Relaxed structures: Im-3m Li(100) on Fm-3m Pd(100)

5 cells of Li(100) on 8 of Pd(100), with [012] along [001]; the film is strained by +0.3% and +0.3% in the plane and −0.4% along its normal. The learned potential PET-MAD placed the film on the substrate, for up to three pairs of terminations. DFT then relaxed up to 6 Å on each side of the interface, with the rest of the substrate held and the rest of the film rigid, and the same atoms of each slab alone.

The interface (Li35Pd48), relaxed in r2SCAN+rVV10:
83
Lattice="5.5115 5.5115 0 -5.5115 5.5115 0 0 0 34.56" pbc="T T F"
Pd -1.376 1.379 6.763
Pd 1.38 1.379 6.763
Pd -4.132 4.134 6.763
Pd -1.376 4.134 6.763
Pd 1.38 4.134 6.763
Pd 4.136 4.134 6.763
Pd -1.376 6.89 6.763
Pd 1.38 6.89 6.763
Pd 0.001 0 8.683
Pd -2.755 2.756 8.683
Pd 0.001 2.756 8.683
Pd 2.757 2.756 8.683
Pd -2.755 5.512 8.683
Pd 0.001 5.512 8.683
Pd 2.757 5.512 8.683
Pd 0.001 8.267 8.683
Pd -1.377 1.379 10.615
Pd 1.379 1.379 10.615
Pd -4.132 4.135 10.615
Pd -1.377 4.135 10.615
Pd 1.379 4.135 10.615
Pd 4.135 4.135 10.615
Pd -1.377 6.89 10.615
Pd 1.379 6.891 10.615
Pd -2.754 2.758 12.548
Pd 0.003 2.757 12.549
Pd -2.755 5.515 12.547
Pd -0.001 5.513 12.549
Pd 2.756 5.511 12.548
Pd -2.754 8.267 12.547
Pd 0.003 0.002 12.552
Pd -0.001 8.268 12.552
Pd -1.376 1.383 14.494
Pd -4.122 4.141 14.5
Pd -1.379 4.143 14.504
Pd 1.382 4.127 14.505
Pd 4.123 4.128 14.502
Pd -4.117 6.896 14.515
Pd -1.392 6.886 14.516
Pd 1.379 6.887 14.494
Pd -0.008 0.008 16.445
Pd 0.012 8.262 16.446
Pd -0.016 2.765 16.476
Pd 2.755 2.778 16.527
Pd -2.753 5.491 16.523
Pd 0.018 5.504 16.476
Pd 2.75 5.529 16.49
Pd 2.764 8.253 16.49
Li 1.33 1.392 18.069
Li 4.181 4.203 18.117
Li -1.327 6.873 18.067
Li 1.336 9.579 18.122
Li -1.346 4.106 18.222
Li 1.346 4.165 18.221
Li 1.381 6.917 18.255
Li 4.133 6.864 18.256
Li -3.084 5.517 20.215
Li -2.425 8.267 20.195
Li 0.423 2.143 21.017
Li -0.422 6.133 21.016
Li -2.477 2.878 21.135
Li 2.474 5.387 21.139
Li -0.001 9.646 21.215
Li -0.001 4.136 23.127
Li -3.308 5.239 23.127
Li 4.408 6.341 23.127
Li 1.101 7.443 23.127
Li -2.206 8.546 23.127
Li 1.101 1.934 24.804
Li -2.205 3.036 24.804
Li 2.204 5.24 24.804
Li -1.103 6.343 24.804
Li -0.001 9.65 24.804
Li 0.002 4.142 26.47
Li -3.305 5.245 26.47
Li 4.411 6.347 26.47
Li 1.104 7.449 26.47
Li -2.203 8.552 26.47
Li 1.104 1.937 28.311
Li -2.203 3.039 28.311
Li 2.206 5.244 28.311
Li -1.101 6.346 28.311
Li 0.002 9.653 28.311

The strained slab of Im-3m Li(100) alone (Li35), relaxed in r2SCAN+rVV10:
35
Lattice="5.5115 5.5115 0 -5.5115 5.5115 0 0 0 24" pbc="T T F"
Li 1.115 1.941 6.599
Li -2.192 3.043 6.599
Li 2.217 5.247 6.599
Li -1.09 6.35 6.599
Li 0.012 9.657 6.599
Li 0.012 4.144 8.541
Li -3.295 5.246 8.541
Li 4.421 6.349 8.541
Li 1.114 7.451 8.541
Li -2.193 8.553 8.541
Li 1.114 1.938 10.331
Li -2.193 3.041 10.331
Li 2.216 5.245 10.331
Li -1.091 6.348 10.331
Li 0.011 9.655 10.331
Li 0.011 4.142 12.001
Li -3.296 5.244 12.001
Li 4.42 6.347 12.001
Li 1.113 7.449 12.001
Li -2.194 8.551 12.001
Li 1.113 1.939 13.679
Li -2.193 3.041 13.679
Li 2.216 5.246 13.679
Li -1.091 6.348 13.679
Li 0.011 9.655 13.679
Li 0.014 4.148 15.345
Li -3.293 5.25 15.345
Li 4.423 6.353 15.345
Li 1.116 7.455 15.345
Li -2.191 8.557 15.345
Li 1.116 1.943 17.186
Li -2.191 3.045 17.186
Li 2.218 5.249 17.186
Li -1.089 6.352 17.186
Li 0.014 9.659 17.186
